Relaxed point defects in Sr2Si5N8 (Pmn21)

Each is one defect in a periodic cell, named by the atoms that it adds and removes. Nearby atoms may have rearranged, and its site needn't be the most stable one. Unless it was free, the lattice is the bulk crystal's, which may come from another functional.

N in place of one Sr atom (N65Si40Sr15, charge -5), loosely relaxed in r2SCAN:
120
Lattice="0 6.8344 -9.3306 0 6.8344 9.3306 11.4143 6.8344 0" pbc="T T T"
N 5.682 10.687 -8.459
Si 7.109 11.354 -7.657
N 9.851 13.052 -7.501
Sr 0.035 8.149 -7.184
N 2.971 8.1 -6.112
N 4.268 10.586 -6.032
N 7.114 10.672 -6.012
N 10.009 10.682 -6.003
Si 8.571 9.748 -5.561
Si 2.847 9.65 -5.533
Si 0.031 4.074 -4.991
Si 5.674 10.926 -4.999
N 10.46 15.722 -5.011
Sr 9.132 13.231 -4.839
Sr 2.666 6.075 -4.717
N 5.451 12.442 -4.369
N 0.13 5.597 -4.341
N 0.004 2.814 -3.802
N 5.728 9.646 -3.813
N 2.896 9.727 -3.766
N 8.562 9.728 -3.804
N 0.129 10.053 -3.237
Si 10.088 15.861 -3.196
Si 7.161 9.097 -2.965
Si 9.982 9.084 -2.983
N 7.11 14.228 -3.009
Si 0.099 6.443 -2.859
Si 5.725 6.435 -2.894
N 4.319 7.415 -2.87
Si 4.305 9.09 -2.948
Si 5.675 13.279 -2.9
N 7.121 7.424 -2.813
N 1.467 7.468 -2.768
Si 1.502 9.152 -2.839
N 4.3 14.287 -2.668
N 10.1 14.214 -2.636
N 5.796 12.356 -1.452
N 11.404 19.212 -1.514
N 1.428 2.895 -1.352
N 0.209 5.456 -1.447
N 5.672 5.518 -1.443
N 7.153 9.881 -1.387
N 9.975 9.901 -1.404
N 7.08 16.672 -1.381
Sr 2.905 5.93 -1.253
N 4.336 9.827 -1.328
Sr 8.54 12.778 -1.318
N 9.942 16.624 -1.322
N 1.547 9.858 -1.229
Sr 2.524 12.911 -1.132
Si 11.401 17.58 -1.111
Si 0.041 3.888 -0.894
Si 5.742 10.799 -0.876
Si 8.576 9.6 -0.372
Si 8.525 16.389 -0.375
Si 2.84 2.72 -0.325
Si 2.931 9.55 -0.269
Sr 0.02 7.705 -0.133
Sr 5.652 14.475 -0.057
Sr 5.765 7.625 -0.044
N 8.485 8.056 0.205
N 8.275 14.851 0.225
N 2.907 7.981 0.298
N 2.987 14.885 0.341
N 0.008 10.786 0.827
N 8.549 10.899 0.778
N 2.814 3.992 0.866
N 5.74 10.747 0.888
N 2.91 10.799 0.916
N 11.403 10.777 0.878
N 8.554 17.607 0.883
N 10.015 13.217 1.533
N 7.074 6.181 1.615
Si 9.967 11.53 1.615
Si 4.276 4.507 1.703
Si 8.442 7.194 1.672
Si 1.424 11.344 1.691
Si 4.336 11.378 1.731
Si 8.537 14.078 1.712
Si 10.006 18.223 1.672
Si 1.393 4.532 1.76
N 4.28 6.177 1.802
Si 2.893 7.166 1.799
Si 7.16 11.34 1.78
N 4.374 13.054 1.789
Si 2.959 13.998 1.786
N 1.482 6.2 1.946
N 1.583 12.998 1.861
N 7.234 13.013 1.988
N 8.195 8.177 3.008
N 2.95 8.119 3.224
N 9.83 10.906 3.184
N 8.608 15.023 3.159
N 1.385 3.667 3.312
N 1.416 10.56 3.297
N 7.119 10.588 3.339
N 4.271 10.663 3.341
Sr 5.76 7.664 3.441
Sr 5.735 14.505 3.444
Sr 11.365 14.471 3.452
Si 8.811 9.559 3.78
Si 2.875 9.684 3.783
Si 5.739 10.896 4.324
Si 11.259 10.641 4.364
Sr 2.784 5.935 4.631
Sr 8.513 12.741 4.588
N 11.314 12.341 4.85
N 5.744 12.444 4.954
N 5.663 9.642 5.535
N 2.839 9.71 5.548
N 8.515 9.742 5.565
N 1.396 7.358 6.242
Si 1.424 9.031 6.347
Si 7.135 9.094 6.336
Si 11.378 13.224 6.325
N 9.996 14.248 6.308
Si 4.254 9.112 6.4
N 4.228 9.921 7.974
Sr 8.819 12.872 8.135
Si 5.695 10.783 8.434

N in place of one Sr atom (N65Si40Sr15, charge -2, atomic moments summing to 0.7 μB), loosely relaxed in r2SCAN:
120
Lattice="0 6.8344 -9.3306 0 6.8344 9.3306 11.4143 6.8344 0" pbc="T T T"
N 5.679 10.802 -8.48
N 1.415 6.791 -8.05
Si 2.984 7.447 -7.612
Si 7.093 11.383 -7.615
N 9.951 13.05 -7.457
N 2.928 8.196 -6.091
Sr 0.007 7.748 -5.96
N 7.066 10.59 -6.01
N 9.942 10.591 -6.015
N 4.22 10.743 -6.029
Si 8.509 9.673 -5.53
Si 2.832 9.758 -5.537
Si 11.351 10.861 -4.975
Si 5.656 10.971 -5.002
Sr 2.854 6.025 -4.744
Sr 8.538 12.854 -4.669
N 11.359 12.429 -4.426
N 5.655 12.531 -4.419
N 2.805 9.789 -3.776
N 5.645 9.755 -3.766
N 8.52 9.762 -3.757
N 11.356 16.464 -3.814
N 11.362 9.682 -3.718
N 4.235 7.448 -2.985
Si 1.393 9.089 -2.982
Si 4.22 9.122 -2.965
Si 9.934 15.903 -2.95
Si 5.652 6.483 -2.937
N 1.392 7.408 -2.943
N 7.011 7.503 -2.895
Si 9.929 9.113 -2.91
Si 7.081 9.157 -2.942
Si 5.657 13.302 -2.888
Si 11.412 13.251 -2.927
N 7.091 14.246 -2.795
N 9.995 14.221 -2.804
N 0.069 5.473 -1.483
N 5.574 5.564 -1.513
N 0.139 12.306 -1.531
N 5.64 12.327 -1.471
N 1.368 9.806 -1.373
N 7.075 16.691 -1.356
N 9.948 16.672 -1.366
N 1.387 2.896 -1.289
Sr 2.908 6.017 -1.266
N 4.226 9.797 -1.318
N 7.086 9.873 -1.316
N 9.921 9.878 -1.304
Sr 8.535 12.794 -1.196
Sr 2.746 12.938 -1.121
Si 5.631 10.78 -0.861
Si 11.407 10.757 -0.86
Si 11.37 17.611 -0.939
Si 2.9 2.813 -0.358
Si 2.774 9.537 -0.345
Si 8.496 9.605 -0.282
Si 8.519 16.459 -0.342
Sr 10.865 7.491 -0.21
Sr 6.031 7.492 -0.113
Sr 5.792 14.498 -0.069
Sr 11.365 14.459 -0.038
N 2.574 8.026 0.306
N 8.515 14.91 0.302
N 3.359 15.028 0.271
N 8.469 8.099 0.399
N 11.328 17.541 0.842
N 2.795 4.053 0.854
N 2.777 10.797 0.878
N 5.629 10.786 0.904
N 11.373 10.804 0.895
N 8.503 10.89 0.875
N 8.511 17.656 0.9
N 4.275 6.292 1.61
Si 1.375 4.56 1.742
Si 4.26 4.616 1.658
Si 4.203 11.394 1.739
Si 7.061 11.416 1.722
Si 9.948 11.423 1.714
Si 9.934 18.214 1.71
Si 2.835 7.197 1.769
Si 8.535 7.181 1.824
Si 1.316 11.07 1.768
N 7.096 13.091 1.786
N 9.946 13.1 1.754
Si 8.521 14.048 1.793
N 7.14 6.209 1.948
N 4.15 13.052 1.897
N 1.454 6.211 2.013
N 1.365 12.696 2.317
N 3.019 8.082 3.233
N 1.353 3.744 3.318
Sr 5.675 7.738 3.346
N 8.564 8.113 3.273
N 1.302 10.317 3.33
N 4.208 10.643 3.346
N 7.071 10.594 3.295
N 9.932 10.629 3.298
N 8.525 14.914 3.291
Sr 5.734 14.529 3.477
Sr 11.326 14.51 3.473
Si 2.845 9.618 3.822
Si 8.519 9.695 3.783
Si 5.672 10.908 4.329
Si 11.343 10.895 4.324
Sr 2.815 6.031 4.687
N 11.292 12.44 4.916
N 5.717 12.453 4.921
Sr 8.52 12.816 5.109
N 5.676 9.633 5.508
N 8.52 9.707 5.549
N 2.803 9.724 5.563
N 1.4 7.393 6.341
Si 1.395 9.066 6.389
Si 4.24 9.136 6.386
Si 7.103 9.091 6.382
Si 11.4 13.259 6.4
N 10.035 14.288 6.53
N 4.273 7.467 6.553
N 4.222 10.03 7.891
Si 5.691 10.858 8.404

N in place of one Sr atom (N65Si40Sr15, charge -4, atomic moments summing to 0.7 μB), loosely relaxed in r2SCAN:
120
Lattice="0 6.8344 -9.3306 0 6.8344 9.3306 11.4143 6.8344 0" pbc="T T T"
N 5.691 10.711 -8.459
Si 7.112 11.365 -7.642
N 9.874 13.051 -7.512
Sr 0.055 8.142 -7.225
N 2.964 8.109 -6.125
N 4.264 10.602 -6.037
N 7.115 10.666 -6.008
N 10.005 10.679 -5.994
Si 8.567 9.74 -5.553
Si 2.845 9.659 -5.548
Si 0.03 4.067 -4.978
Si 5.673 10.929 -5
N 10.512 15.654 -5.016
Sr 9.115 13.179 -4.812
Sr 2.641 6.089 -4.724
N 5.462 12.451 -4.375
N 0.116 5.59 -4.33
N 0.003 2.799 -3.8
N 2.885 9.722 -3.778
N 5.723 9.652 -3.813
N 8.564 9.722 -3.798
N 0.107 9.932 -3.436
Si 10.039 15.851 -3.133
Si 4.298 9.086 -2.962
Si 7.156 9.105 -2.963
Si 9.981 9.07 -2.978
N 7.112 14.233 -3.007
Si 0.086 6.435 -2.852
Si 5.733 6.439 -2.899
N 4.317 7.408 -2.905
Si 1.493 9.13 -2.872
Si 5.676 13.281 -2.9
N 7.122 7.434 -2.805
N 1.458 7.455 -2.756
N 4.303 14.289 -2.668
N 10.082 14.206 -2.622
N 5.789 12.357 -1.452
N 11.397 19.16 -1.53
N 1.429 2.9 -1.351
N 0.19 5.45 -1.444
N 5.68 5.529 -1.443
N 7.147 9.884 -1.384
N 9.972 9.882 -1.397
N 7.089 16.683 -1.38
Sr 2.911 5.921 -1.268
N 4.318 9.829 -1.341
N 1.492 9.869 -1.267
Sr 8.53 12.775 -1.298
N 9.964 16.626 -1.323
Sr 2.548 12.909 -1.142
Si 0.034 3.881 -0.895
Si 5.732 10.798 -0.882
Si 11.385 17.598 -0.945
Si 8.569 9.595 -0.37
Si 8.525 16.39 -0.367
Si 2.844 2.726 -0.33
Si 2.901 9.556 -0.298
Sr 0.05 7.662 -0.117
Sr 5.646 14.483 -0.059
Sr 5.764 7.629 -0.037
N 8.462 8.056 0.223
N 8.272 14.857 0.235
N 2.873 7.99 0.277
N 2.987 14.89 0.335
N 8.55 10.889 0.787
N 2.82 4.006 0.854
N 5.735 10.741 0.886
N 0.006 10.779 0.868
N 2.899 10.795 0.904
N 11.399 10.777 0.878
N 8.556 17.62 0.881
N 10.011 13.212 1.542
Si 9.965 11.528 1.612
Si 1.399 4.547 1.734
Si 4.278 4.525 1.697
N 7.092 6.2 1.683
Si 8.475 7.196 1.687
Si 1.439 11.349 1.713
Si 4.33 11.376 1.723
Si 8.535 14.076 1.719
Si 9.995 18.225 1.699
N 4.283 6.197 1.788
Si 2.891 7.181 1.783
Si 7.156 11.338 1.768
N 4.373 13.052 1.78
Si 2.963 14.002 1.777
N 1.479 6.213 1.925
N 1.585 13 1.852
N 7.235 13.004 2
N 8.325 8.181 3.05
N 2.954 8.126 3.214
N 9.832 10.903 3.198
N 8.61 15.018 3.165
N 1.385 3.679 3.281
N 1.42 10.566 3.308
N 7.123 10.559 3.332
N 4.275 10.67 3.341
Sr 5.781 7.668 3.444
Sr 5.724 14.505 3.444
Sr 11.374 14.482 3.448
Si 8.736 9.634 3.794
Si 2.88 9.685 3.789
Si 11.282 10.698 4.295
Si 5.738 10.897 4.328
Sr 2.799 5.954 4.629
Sr 8.511 12.79 4.603
N 11.345 12.354 4.841
N 5.792 12.442 4.951
N 5.665 9.643 5.534
N 2.841 9.703 5.55
N 8.517 9.75 5.574
N 1.399 7.35 6.267
Si 7.127 9.096 6.345
Si 11.386 13.211 6.33
N 10 14.231 6.316
Si 1.426 9.025 6.354
Si 4.255 9.113 6.403
N 4.237 9.926 7.973
Sr 8.798 12.876 8.128
Si 5.7 10.794 8.436

N in place of one Si atom (N65Si39Sr16, charge +1), loosely relaxed in r2SCAN:
120
Lattice="0 6.8344 -9.3306 0 6.8344 9.3306 11.4143 6.8344 0" pbc="T T T"
N 5.707 10.761 -8.414
Si 7.12 11.402 -7.575
N 9.967 13.096 -7.481
N 2.797 8.185 -6.114
N 4.283 10.64 -5.987
N 7.142 10.629 -5.968
N 10.005 10.613 -6.032
Sr 11.41 14.56 -5.872
Si 2.839 9.735 -5.513
Si 8.575 9.682 -5.54
Si 5.707 10.923 -4.965
Si 11.413 10.908 -4.997
Sr 2.862 6.061 -4.68
Sr 8.539 12.897 -4.68
N 0.009 5.615 -4.376
N 5.67 12.478 -4.374
N 8.606 9.635 -3.762
N 2.861 9.735 -3.751
N 5.726 9.662 -3.764
N 11.412 16.526 -3.73
Si 5.727 6.456 -2.871
Si 10.026 9.026 -2.943
Si 1.445 9.106 -2.923
Si 4.283 9.106 -2.926
Si 7.158 9.1 -2.919
Si 5.68 13.291 -2.872
Si 11.412 13.269 -2.875
Si 9.963 15.938 -2.925
N 1.399 7.429 -2.805
N 4.317 7.428 -2.835
N 7.155 7.422 -2.8
N 7.089 14.264 -2.828
N 10.007 14.26 -2.821
N 5.719 5.529 -1.422
N 1.442 9.927 -1.352
N 11.407 12.312 -1.437
N 5.683 12.364 -1.423
N 9.97 16.755 -1.352
N 1.405 2.933 -1.329
N 10.002 9.767 -1.328
N 4.281 9.862 -1.321
N 7.152 9.893 -1.331
N 7.128 16.701 -1.322
Sr 2.871 5.959 -1.21
Sr 2.848 12.744 -1.249
Sr 8.541 12.793 -1.213
Si 11.412 17.697 -0.984
Si 11.41 10.748 -0.857
Si 5.703 10.799 -0.854
Si 2.849 2.721 -0.305
Si 2.85 9.598 -0.31
Si 8.557 9.556 -0.305
Si 8.559 16.431 -0.311
Sr 0 7.632 -0.018
Sr 5.725 7.627 0.011
Sr 11.413 7.606 0.016
Sr 5.688 14.462 0.012
N 2.804 8.045 0.274
N 8.506 7.995 0.268
N 2.894 14.828 0.268
N 8.6 14.878 0.273
N 11.411 17.744 0.79
N 2.83 3.969 0.914
N 11.411 10.725 0.923
N 5.702 10.762 0.916
N 8.578 10.805 0.914
N 2.861 10.863 0.885
N 8.549 17.697 0.885
Si 4.28 4.552 1.731
Si 1.416 11.425 1.706
Si 7.128 11.387 1.732
Si 9.992 18.261 1.706
Si 1.4 4.561 1.752
N 1.425 6.238 1.819
N 4.247 6.234 1.791
Si 2.836 7.205 1.761
Si 8.553 7.221 1.791
Si 4.289 11.403 1.755
Si 10.008 11.395 1.751
N 7.162 13.068 1.795
N 9.984 13.073 1.819
Si 8.573 14.04 1.761
Si 2.854 14.055 1.792
N 7.149 6.243 1.916
N 1.442 13.094 1.853
N 4.26 13.079 1.915
N 2.86 8.122 3.214
N 8.611 8.185 3.216
N 8.555 14.958 3.215
N 1.403 10.607 3.296
N 7.125 10.638 3.343
N 1.409 3.899 3.416
Sr 5.684 7.728 3.439
N 4.267 10.631 3.362
N 9.999 10.732 3.415
Sr 11.412 14.542 3.436
Sr 5.724 14.561 3.442
Si 2.835 9.681 3.79
Si 8.568 9.734 3.817
Si 5.702 10.923 4.367
Si 11.41 10.995 4.472
Sr 2.884 6.024 4.647
Sr 8.525 12.859 4.648
N 5.744 12.477 4.957
N 11.401 12.585 5.14
N 11.41 16.446 5.523
N 2.799 9.634 5.568
N 5.682 9.661 5.566
N 8.547 9.735 5.579
N 1.253 7.26 6.437
Si 1.38 9.024 6.387
Si 4.248 9.099 6.41
Si 7.125 9.107 6.405
N 11.407 13.31 6.406
N 10.15 14.099 6.444
N 4.25 7.421 6.525
N 11.408 12.502 7.739
N 4.256 9.889 8
Sr 8.559 12.744 8.083
Si 5.703 10.798 8.477

N in place of one Si atom (N65Si39Sr16, charge -1), loosely relaxed in r2SCAN:
120
Lattice="0 6.8344 -9.3306 0 6.8344 9.3306 11.4143 6.8344 0" pbc="T T T"
N 5.729 10.777 -8.418
Si 7.128 11.391 -7.594
N 9.977 13.091 -7.497
N 2.89 8.132 -6.076
Sr 0.041 7.858 -5.951
N 4.29 10.617 -5.999
N 7.129 10.592 -6.011
N 9.988 10.65 -6
Si 8.567 9.687 -5.557
Si 2.829 9.714 -5.502
Si 5.706 10.884 -4.985
Si 11.4 10.956 -4.974
Sr 2.849 6.07 -4.66
Sr 8.607 12.86 -4.659
N 5.738 12.426 -4.365
N 11.353 12.507 -4.373
N 5.7 9.629 -3.777
N 8.536 9.718 -3.805
N 11.408 9.667 -3.805
N 2.886 9.693 -3.708
N 11.385 16.507 -3.71
Si 9.954 9.121 -2.965
Si 5.72 6.435 -2.877
N 7.134 7.404 -2.865
Si 1.435 9.101 -2.931
Si 4.279 9.077 -2.903
Si 7.14 9.087 -2.947
Si 5.71 13.266 -2.88
Si 9.97 15.943 -2.895
N 1.406 7.419 -2.825
N 4.318 7.404 -2.767
Si 11.411 13.279 -2.849
N 7.117 14.242 -2.836
N 10.01 14.266 -2.706
N 1.421 3.007 -1.353
N 0.038 5.497 -1.398
N 5.765 5.505 -1.432
N 9.9 9.919 -1.433
N 0.026 12.37 -1.449
N 5.696 12.359 -1.416
Sr 2.838 5.888 -1.263
N 1.414 9.844 -1.306
N 7.11 9.84 -1.335
N 4.278 9.857 -1.304
N 7.134 16.668 -1.309
N 9.972 16.723 -1.298
Sr 8.555 12.728 -1.207
Sr 2.826 12.844 -1.208
Si 0.002 10.815 -0.86
Si 5.701 10.788 -0.851
Si 11.374 10.741 -0.824
Si 2.849 2.806 -0.299
Si 2.845 9.593 -0.317
Si 8.562 9.584 -0.321
Si 8.554 16.41 -0.29
Sr 11.29 14.528 -0.112
Sr 5.764 7.619 -0.033
Sr 11.401 7.728 0.005
Sr 5.71 14.476 0.016
N 2.866 8.018 0.274
N 8.539 8.02 0.272
N 8.585 14.849 0.292
N 2.906 14.913 0.305
N 2.997 4.161 0.71
N 11.164 10.387 0.808
N 0.002 10.782 0.908
N 2.843 10.83 0.902
N 5.695 10.76 0.915
N 8.502 10.825 0.893
N 8.567 17.677 0.9
Si 4.273 4.553 1.723
N 1.408 5.094 1.675
Si 10.048 11.275 1.689
Si 1.413 11.433 1.728
Si 4.285 11.389 1.734
Si 7.119 11.382 1.745
Si 10 18.25 1.732
N 1.518 6.254 1.797
Si 8.561 7.214 1.785
Si 3.013 7.351 1.795
N 10.044 13.005 1.765
N 1.451 13.108 1.793
N 4.267 13.064 1.836
Si 8.623 13.989 1.773
Si 2.873 14.072 1.788
N 7.154 6.234 1.859
N 7.182 13.064 1.875
N 4.256 6.253 1.977
N 8.547 8.137 3.242
N 2.743 8.169 3.233
N 8.663 14.951 3.208
N 4.279 10.604 3.33
N 1.423 10.7 3.35
N 7.117 10.622 3.355
N 9.979 10.616 3.358
Sr 5.711 14.54 3.446
Sr 5.795 7.692 3.528
Sr 11.349 14.599 3.5
N 1.453 3.777 3.572
Si 2.828 9.741 3.816
Si 8.566 9.705 3.816
Si 0.019 4.084 4.366
Si 5.697 10.904 4.361
Sr 8.58 12.826 4.649
Sr 2.87 5.945 4.651
N 11.314 12.495 4.931
N 5.655 12.457 4.953
N 5.712 9.644 5.555
N 2.855 9.738 5.566
N 8.554 9.719 5.59
N 1.416 7.421 6.432
Si 1.429 9.105 6.389
Si 4.273 9.087 6.392
Si 7.142 9.087 6.412
Si 11.408 13.3 6.43
N 4.296 7.403 6.461
N 10.011 14.283 6.514
N 4.296 9.843 7.972
Sr 8.588 12.784 8.094
Si 5.704 10.779 8.48

N in place of one Si atom (N65Si39Sr16, charge -3), loosely relaxed in r2SCAN:
120
Lattice="0 6.8344 -9.3306 0 6.8344 9.3306 11.4143 6.8344 0" pbc="T T T"
N 5.709 10.72 -8.456
Si 7.13 11.347 -7.641
N 9.909 13.088 -7.368
N 3.179 8.075 -6.066
N 7.174 10.592 -6.034
N 9.988 10.638 -5.954
N 4.364 10.693 -6.025
Sr 0.009 8.321 -5.776
Si 2.954 9.674 -5.606
Si 8.585 9.651 -5.535
Si 0 4.106 -4.957
Si 5.78 10.889 -5.003
Sr 2.7 6.073 -4.688
Sr 8.668 12.845 -4.708
N 5.907 12.426 -4.381
N 0.016 5.65 -4.333
N 0.018 2.832 -3.785
N 5.715 9.608 -3.809
N 8.566 9.669 -3.769
N 2.889 9.781 -3.808
N 11.331 16.805 -3.701
Si 10.008 9.037 -2.973
Si 4.247 9.073 -2.97
Si 1.389 9.339 -2.974
N 9.945 14.379 -2.968
Si 9.94 16.072 -2.954
Si 5.67 6.413 -2.897
N 4.259 7.393 -2.864
N 1.307 7.635 -2.917
Si 7.142 9.05 -2.946
Si 5.704 13.253 -2.907
Si 11.36 13.428 -2.914
N 7.077 7.384 -2.729
N 7.04 14.292 -2.667
N 5.576 5.467 -1.465
N 5.631 12.321 -1.467
N 1.514 3.321 -1.379
N 10.027 9.821 -1.37
N 7.13 9.851 -1.371
N 11.294 12.487 -1.442
Sr 2.793 5.996 -1.258
N 4.267 9.795 -1.334
N 1.441 10.041 -1.34
Sr 8.558 12.819 -1.26
N 7.169 16.717 -1.319
N 9.977 16.765 -1.308
Sr 2.828 12.825 -1.219
N 11.325 19.35 -1.142
Si 5.684 10.759 -0.899
Si 11.401 10.89 -0.895
Si 11.391 17.716 -0.795
Si 8.566 9.583 -0.357
Si 2.87 2.805 -0.338
Si 2.812 9.6 -0.322
Si 8.598 16.404 -0.292
Sr 5.746 7.604 -0.066
Sr 5.751 14.451 -0.038
Sr 0.041 0.912 0.231
Sr 11.398 14.479 0.152
N 2.692 8.046 0.28
N 8.582 8.051 0.304
N 8.688 14.844 0.314
N 2.756 14.956 0.337
N 8.531 10.918 0.73
N 0.003 3.961 0.842
N 2.922 4.118 0.771
N 5.69 10.723 0.859
N 2.832 10.84 0.896
N 8.593 17.647 0.911
N 0.001 10.782 0.971
N 4.305 13.065 1.644
Si 1.447 4.489 1.737
Si 4.316 4.603 1.687
N 7.095 6.182 1.653
Si 9.971 11.267 1.744
Si 4.288 11.389 1.685
Si 7.113 11.392 1.655
N 7.139 13.076 1.726
N 4.262 6.291 1.782
Si 2.808 7.208 1.781
Si 8.479 7.181 1.784
Si 1.424 11.437 1.773
Si 8.587 13.986 1.817
Si 2.92 14.066 1.789
Si 9.993 18.251 1.786
N 1.443 6.188 1.892
N 9.944 12.958 2.011
N 1.502 13.11 1.951
N 1.585 3.566 3.122
N 9.809 10.265 3.066
N 2.793 8.137 3.23
N 8.19 8.008 3.269
N 7.057 10.634 3.263
N 4.244 10.651 3.304
N 8.56 14.917 3.251
Sr 5.644 7.648 3.436
N 1.424 10.676 3.367
Sr 5.779 14.455 3.43
Sr 0.035 7.401 3.688
Si 8.433 9.601 3.711
Si 2.823 9.705 3.792
Si 5.674 10.904 4.315
Sr 2.879 5.791 4.578
Sr 8.767 12.5 4.627
N 5.721 12.44 4.937
N 0.639 5.473 5.446
N 5.686 9.628 5.518
N 8.478 9.753 5.519
N 10.926 11.404 5.451
N 2.856 9.726 5.554
N 4.253 7.336 6.325
Si 4.256 9.024 6.343
N 10.055 14.179 6.303
Si 7.121 9.113 6.398
Si 1.439 9.232 6.463
Si 0.107 6.505 6.692
N 1.344 7.649 6.927
N 4.325 9.723 7.975
Sr 8.636 12.756 8.067
Si 5.693 10.751 8.444

N in place of one Si atom (N65Si39Sr16, charge -5), loosely relaxed in r2SCAN:
120
Lattice="0 6.8344 -9.3306 0 6.8344 9.3306 11.4143 6.8344 0" pbc="T T T"
N 5.737 10.703 -8.458
Si 7.144 11.367 -7.643
N 9.886 13.049 -7.366
N 3.016 8.072 -6.083
N 4.43 10.558 -6.026
N 7.21 10.634 -6.029
N 10.006 10.606 -5.976
Sr 0.031 8.599 -5.936
Si 2.943 9.672 -5.572
Si 8.596 9.658 -5.526
Si -0.001 4.071 -4.958
Si 5.811 10.864 -4.996
Sr 2.672 6.075 -4.663
Sr 8.749 12.875 -4.7
N 5.859 12.41 -4.381
N 0.008 5.598 -4.309
N 5.731 9.598 -3.8
N 11.407 9.643 -3.77
N 2.884 9.672 -3.792
N 8.556 9.707 -3.76
N -0.001 9.61 -3.702
Si 7.154 8.999 -2.964
Si 1.392 9.123 -2.953
Si 10.006 15.958 -2.976
Si 5.638 6.397 -2.889
N 7.08 7.317 -2.929
Si 4.266 9.087 -2.946
Si 9.979 9.116 -2.877
Si 5.736 13.237 -2.896
Si 11.379 13.34 -2.861
N 1.415 7.414 -2.75
N 7.072 14.274 -2.753
N 9.932 14.254 -2.845
N 4.299 7.431 -2.712
N 5.781 12.314 -1.452
N 1.544 3.381 -1.353
N 5.654 5.473 -1.44
N 4.265 9.895 -1.366
N 11.295 12.455 -1.372
Sr 2.623 12.778 -1.393
N 7.107 9.745 -1.348
N 1.436 9.881 -1.31
N 9.985 9.961 -1.322
N 7.155 16.703 -1.348
N 9.971 16.675 -1.32
N 11.322 19.213 -1.305
Sr 2.777 5.952 -1.187
Sr 8.566 12.8 -1.227
Si 5.711 10.755 -0.891
Si 11.388 17.627 -0.862
Si 11.408 10.892 -0.824
Si 2.882 2.776 -0.339
Si 2.857 9.592 -0.332
Si 8.56 9.587 -0.328
Si 8.568 16.396 -0.323
Sr 5.649 7.612 -0.056
Sr 5.662 14.413 -0.021
Sr 11.358 7.656 0.09
Sr 11.361 14.502 0.052
N 2.996 8.05 0.279
N 8.626 8.062 0.333
N 2.873 14.908 0.305
N 8.558 14.855 0.301
N 2.952 4.054 0.797
N 8.488 10.905 0.775
N 0.007 3.912 0.917
N 5.68 10.724 0.872
N 2.823 10.831 0.879
N 8.586 17.648 0.882
N 11.403 17.588 0.93
N 1.465 6.228 1.636
N 7.094 6.209 1.65
Si 1.477 4.528 1.721
Si 4.337 4.517 1.716
Si 2.868 7.191 1.747
Si 9.952 11.336 1.746
Si 1.404 11.411 1.736
Si 4.263 11.36 1.701
Si 7.088 11.391 1.702
Si 8.496 7.191 1.793
N 4.28 13.033 1.766
N 9.946 13.031 1.824
N 1.456 13.082 1.838
N 7.116 13.07 1.801
Si 2.877 14.029 1.77
Si 8.552 14.011 1.796
Si 9.992 18.222 1.761
N 4.266 6.194 1.896
N 9.759 10.451 3.139
N 1.672 3.739 3.171
N 2.818 8.105 3.191
N 8.53 14.934 3.241
N 8.257 8.062 3.258
N 4.227 10.569 3.29
N 7.011 10.64 3.314
Sr 5.706 7.665 3.431
N 1.42 10.651 3.351
Sr 0.118 7.435 3.538
Sr 5.729 14.438 3.473
Si 2.806 9.655 3.788
Si 8.437 9.664 3.751
Si 5.606 10.883 4.333
Sr 3.104 5.813 4.483
Sr 8.748 12.66 4.652
N 5.441 12.406 4.967
N 10.954 12.538 5.086
N 1.02 5.879 5.321
N 5.677 9.601 5.522
N 8.517 9.714 5.537
N 2.821 9.636 5.557
N 4.267 7.314 6.412
Si 4.248 9.002 6.359
Si 7.137 9.096 6.382
Si 1.391 9.218 6.526
Si 11.38 13.369 6.57
N 9.895 14.329 6.736
N 1.132 7.743 7.188
N 4.323 9.752 7.961
Sr 8.575 12.785 8.088
Si 5.707 10.743 8.441
